Relaxed structures: Fm-3m NbN(100) on Pnma SrH2(001)

10 cells of NbN(100) on 4 of SrH2(001), with [011] along [100]; the film is strained by +1.5% and −1.6% in the plane and +0.3% along its normal. The learned potential PET-MAD placed the film on the substrate, for up to three pairs of terminations. DFT then relaxed up to 6 Å on each side of the interface, with the rest of the substrate held and the rest of the film rigid, and the same atoms of each slab alone.

The interface (80 H, 60 N, 60 Nb and 40 Sr atoms), relaxed in r2SCAN+rVV10:
240
Lattice="0 6.319 0 -15.3253 0 0 0 0 43.2" pbc="T T F"
H -14.36 6.107 6.689
H -10.528 6.107 6.689
H -6.697 6.107 6.689
H -2.866 6.107 6.689
H -12.452 2.343 7.14
H -8.62 2.343 7.14
H -4.789 2.343 7.14
H -0.958 2.343 7.14
Sr -12.449 4.748 7.084
Sr -8.618 4.748 7.084
Sr -4.787 4.748 7.084
Sr -0.955 4.748 7.084
H -14.368 4.014 8.323
H -10.537 4.014 8.323
H -6.705 4.014 8.323
H -2.874 4.014 8.323
Sr -14.366 1.609 8.477
Sr -10.535 1.609 8.477
Sr -6.704 1.609 8.477
Sr -2.872 1.609 8.477
H -12.455 6.146 9.105
H -8.623 6.146 9.105
H -4.792 6.146 9.105
H -0.961 6.146 9.105
H -12.454 3.001 10.107
H -8.622 3.001 10.107
H -4.791 3.001 10.107
H -0.96 3.001 10.107
Sr -14.367 4.798 10.579
Sr -10.536 4.798 10.579
Sr -6.704 4.798 10.579
Sr -2.873 4.798 10.579
H -14.367 0.925 10.853
H -10.536 0.925 10.853
H -6.705 0.925 10.853
H -2.873 0.925 10.853
H -12.452 5.398 11.877
H -8.62 5.398 11.877
H -4.789 5.398 11.877
H -0.958 5.398 11.877
Sr -12.452 1.513 12.179
Sr -8.62 1.513 12.179
Sr -4.789 1.513 12.179
Sr -0.958 1.513 12.179
H -14.367 3.328 12.657
H -10.536 3.328 12.657
H -6.705 3.328 12.657
H -2.873 3.328 12.657
H -14.367 0.169 13.704
H -10.536 0.169 13.704
H -6.705 0.169 13.704
H -2.873 0.169 13.704
Sr -12.452 4.673 14.182
Sr -8.62 4.673 14.182
Sr -4.789 4.673 14.182
Sr -0.958 4.673 14.182
H -12.452 2.239 14.485
H -8.62 2.239 14.485
H -4.789 2.239 14.485
H -0.958 2.239 14.485
H -14.367 4.08 15.521
H -10.536 4.08 15.521
H -6.705 4.08 15.521
H -2.873 4.08 15.521
Sr -14.367 1.646 15.822
Sr -10.536 1.646 15.822
Sr -6.705 1.646 15.822
Sr -2.873 1.646 15.822
H -12.452 6.15 16.301
H -8.62 6.15 16.301
H -4.789 6.15 16.301
H -0.958 6.15 16.301
H -12.452 2.991 17.348
H -8.62 2.991 17.348
H -4.789 2.991 17.348
H -0.958 2.991 17.348
Sr -14.367 4.806 17.826
Sr -10.536 4.806 17.826
Sr -6.705 4.806 17.826
Sr -2.873 4.806 17.826
H -14.367 0.921 18.128
H -10.536 0.921 18.128
H -6.705 0.921 18.128
H -2.873 0.921 18.128
H -8.621 5.39 19.122
H -12.463 5.351 19.221
H -4.788 5.367 19.155
H -0.947 5.356 19.223
Sr -12.443 1.494 19.435
Sr -8.604 1.518 19.363
Sr -4.81 1.525 19.376
Sr -0.964 1.5 19.438
H -6.742 3.32 19.854
H -14.357 3.282 20.024
H -10.542 3.326 20.07
H -2.844 3.34 20.146
H -10.502 0.064 20.831
H -6.697 0.145 20.785
H -2.935 0.123 20.829
H -14.357 6.302 21.058
Sr -8.599 4.744 21.446
H -8.574 2.385 21.537
H -4.859 2.433 21.535
Sr -4.832 4.803 21.542
H -12.434 2.225 21.68
H -0.933 2.222 21.676
Sr -12.454 4.653 21.671
Sr -0.929 4.677 21.672
Sr -3.043 1.723 22.732
H -6.754 4.07 22.653
Sr -10.348 1.618 22.753
Sr -6.703 1.731 22.762
Sr -14.349 1.587 22.91
H -14.348 3.898 23.229
H -1.718 0.013 23.419
H -11.883 0.052 23.439
H -8.406 0.109 23.358
H -4.944 0.227 23.391
H -11.043 3.716 23.408
H -2.143 3.686 23.449
N -9.788 1.764 25.209
N -0.502 1.836 25.233
N -12.904 1.888 25.201
N -3.543 1.86 25.226
N -3.603 4.976 25.184
N -0.514 5.014 25.207
N -6.692 1.807 25.262
N -12.832 4.936 25.285
N -9.815 5.018 25.258
N -6.664 5.006 25.26
Nb -8.261 0.069 25.399
Nb -2.016 0.136 25.415
Nb -11.497 0.214 25.432
Nb -5.054 0.244 25.421
Nb -11.213 3.465 25.417
Nb -2.051 3.501 25.41
Nb -8.221 3.459 25.513
Nb -5.168 3.52 25.491
Nb -14.357 3.558 25.472
Nb -14.335 0.18 25.622
Nb -6.526 1.72 27.435
Nb -3.777 1.697 27.419
Nb -9.861 1.837 27.379
Nb -3.558 5.007 27.426
Nb -12.733 1.723 27.455
Nb -0.58 1.977 27.465
Nb -9.619 4.874 27.489
Nb -6.854 4.89 27.496
Nb -0.609 4.858 27.494
Nb -12.804 5.079 27.525
N -5.22 0.04 27.635
N -11.159 0.153 27.626
N -8.227 0.302 27.584
N -2.059 0.28 27.607
N -8.189 3.167 27.626
N -2.225 3.324 27.617
N -14.245 3.377 27.616
N -11.33 3.44 27.626
N -5.153 3.434 27.581
N -14.445 0.27 27.66
N -12.82 1.73 29.722
N -6.565 1.747 29.729
N -3.651 1.729 29.715
N -9.88 1.856 29.691
N -0.541 2.044 29.712
N -9.709 4.879 29.743
N -6.793 4.894 29.743
N -0.564 4.894 29.731
N -3.514 5.064 29.693
N -12.862 5.184 29.737
Nb -5.153 0.031 29.843
Nb -11.195 0.212 29.845
Nb -14.551 0.334 29.846
Nb -8.284 0.301 29.835
Nb -1.896 0.341 29.842
Nb -8.23 3.138 29.832
Nb -2.213 3.416 29.849
Nb -14.178 3.477 29.845
Nb -11.479 3.48 29.848
Nb -5.052 3.456 29.837
N -14.352 0.167 31.97
N -11.287 0.167 31.97
N -8.222 0.167 31.97
N -5.157 0.167 31.97
N -2.092 0.167 31.97
Nb -12.819 1.747 31.97
Nb -9.754 1.747 31.97
Nb -6.689 1.747 31.97
Nb -3.624 1.747 31.97
Nb -0.559 1.747 31.97
N -14.352 3.326 31.97
N -11.287 3.326 31.97
N -8.222 3.326 31.97
N -5.157 3.326 31.97
N -2.092 3.326 31.97
Nb -12.819 4.906 31.97
Nb -9.754 4.906 31.97
Nb -6.689 4.906 31.97
Nb -3.624 4.906 31.97
Nb -0.559 4.906 31.97
N -12.819 1.749 34.134
N -9.754 1.749 34.134
N -6.689 1.749 34.134
N -3.623 1.749 34.134
N -0.558 1.749 34.134
N -12.819 4.909 34.134
N -9.754 4.909 34.134
N -6.689 4.909 34.134
N -3.623 4.909 34.134
N -0.558 4.909 34.134
Nb -14.351 0.169 34.324
Nb -11.286 0.169 34.324
Nb -8.221 0.169 34.324
Nb -5.156 0.169 34.324
Nb -2.091 0.169 34.324
Nb -14.351 3.329 34.324
Nb -11.286 3.329 34.324
Nb -8.221 3.329 34.324
Nb -5.156 3.329 34.324
Nb -2.091 3.329 34.324
Nb -12.812 1.747 36.247
Nb -9.747 1.747 36.247
Nb -6.682 1.747 36.247
Nb -3.617 1.747 36.247
Nb -0.552 1.747 36.247
Nb -12.812 4.907 36.247
Nb -9.747 4.907 36.247
Nb -6.682 4.907 36.247
Nb -3.617 4.907 36.247
Nb -0.552 4.907 36.247
N -14.344 0.169 36.521
N -11.278 0.169 36.521
N -8.213 0.169 36.521
N -5.148 0.169 36.521
N -2.083 0.169 36.521
N -14.344 3.328 36.521
N -11.278 3.328 36.521
N -8.213 3.328 36.521
N -5.148 3.328 36.521
N -2.083 3.328 36.521

The strained slab of Fm-3m NbN(100) alone (60 N and 60 Nb atoms), relaxed in r2SCAN+rVV10:
120
Lattice="0 6.319 0 -15.3253 0 0 0 0 25.6" pbc="T T F"
N -12.859 1.726 7.1
N -9.819 1.672 7.125
N -6.779 1.711 7.107
N -3.679 1.694 7.13
N -0.63 1.704 7.118
N -12.891 4.841 7.097
N -6.745 4.826 7.092
N -9.821 4.875 7.069
N -3.701 4.877 7.132
N -0.606 4.882 7.128
Nb -11.374 0.1 7.434
Nb -8.263 0.077 7.434
Nb -2.151 0.117 7.444
Nb -14.431 3.275 7.438
Nb -11.322 3.285 7.437
Nb -8.315 3.272 7.436
Nb -5.204 3.262 7.442
Nb -5.253 0.136 7.456
Nb -14.383 0.154 7.452
Nb -2.153 3.315 7.474
Nb -12.98 1.579 9.425
Nb -6.645 1.586 9.429
Nb -3.832 1.605 9.42
Nb -0.488 1.606 9.409
Nb -9.819 1.879 9.396
Nb -3.524 4.711 9.434
Nb -0.785 4.709 9.431
Nb -9.814 4.764 9.42
Nb -12.828 4.938 9.384
Nb -6.814 4.936 9.376
N -2.158 0.137 9.525
N -11.26 0.155 9.522
N -8.369 0.164 9.522
N -8.161 3.247 9.534
N -14.387 3.305 9.52
N -11.472 3.251 9.536
N -5.248 3.315 9.524
N -2.158 3.005 9.566
N -14.489 6.248 9.552
N -5.15 6.244 9.557
N -0.474 1.678 11.645
N -9.827 1.897 11.626
N -12.802 5 11.617
N -6.852 4.959 11.614
N -12.889 1.597 11.666
N -6.729 1.589 11.668
N -3.828 1.642 11.656
N -3.593 4.748 11.669
N -0.693 4.747 11.667
N -9.813 4.753 11.657
Nb -11.147 0.191 11.787
Nb -8.484 0.196 11.787
Nb -2.131 0.184 11.778
Nb -2.151 3.002 11.774
Nb -11.5 3.324 11.79
Nb -8.152 3.291 11.789
Nb -5.347 3.341 11.782
Nb -14.259 3.351 11.784
Nb -5.199 6.243 11.78
Nb -14.453 6.305 11.779
N -14.414 0.01 13.9
N -11.349 0.01 13.9
N -8.284 0.01 13.9
N -5.219 0.01 13.9
N -2.154 0.01 13.9
Nb -12.882 1.59 13.9
Nb -9.817 1.59 13.9
Nb -6.752 1.59 13.9
Nb -3.687 1.59 13.9
Nb -0.622 1.59 13.9
N -14.414 3.17 13.9
N -11.349 3.17 13.9
N -8.284 3.17 13.9
N -5.219 3.17 13.9
N -2.154 3.17 13.9
Nb -12.882 4.75 13.9
Nb -9.817 4.75 13.9
Nb -6.752 4.75 13.9
Nb -3.687 4.75 13.9
Nb -0.622 4.75 13.9
N -12.881 1.593 16.065
N -9.816 1.593 16.065
N -6.751 1.593 16.065
N -3.686 1.593 16.065
N -0.621 1.593 16.065
N -12.881 4.752 16.065
N -9.816 4.752 16.065
N -6.751 4.752 16.065
N -3.686 4.752 16.065
N -0.621 4.752 16.065
Nb -14.414 0.013 16.254
Nb -11.349 0.013 16.254
Nb -8.284 0.013 16.254
Nb -5.219 0.013 16.254
Nb -2.154 0.013 16.254
Nb -14.414 3.172 16.254
Nb -11.349 3.172 16.254
Nb -8.284 3.172 16.254
Nb -5.219 3.172 16.254
Nb -2.154 3.172 16.254
Nb -12.875 1.591 18.177
Nb -9.81 1.591 18.177
Nb -6.745 1.591 18.177
Nb -3.68 1.591 18.177
Nb -0.615 1.591 18.177
Nb -12.875 4.75 18.177
Nb -9.81 4.75 18.177
Nb -6.745 4.75 18.177
Nb -3.68 4.75 18.177
Nb -0.615 4.75 18.177
N -14.406 0.012 18.451
N -11.341 0.012 18.451
N -8.276 0.012 18.451
N -5.211 0.012 18.451
N -2.146 0.012 18.451
N -14.406 3.172 18.451
N -11.341 3.172 18.451
N -8.276 3.172 18.451
N -5.211 3.172 18.451
N -2.146 3.172 18.451
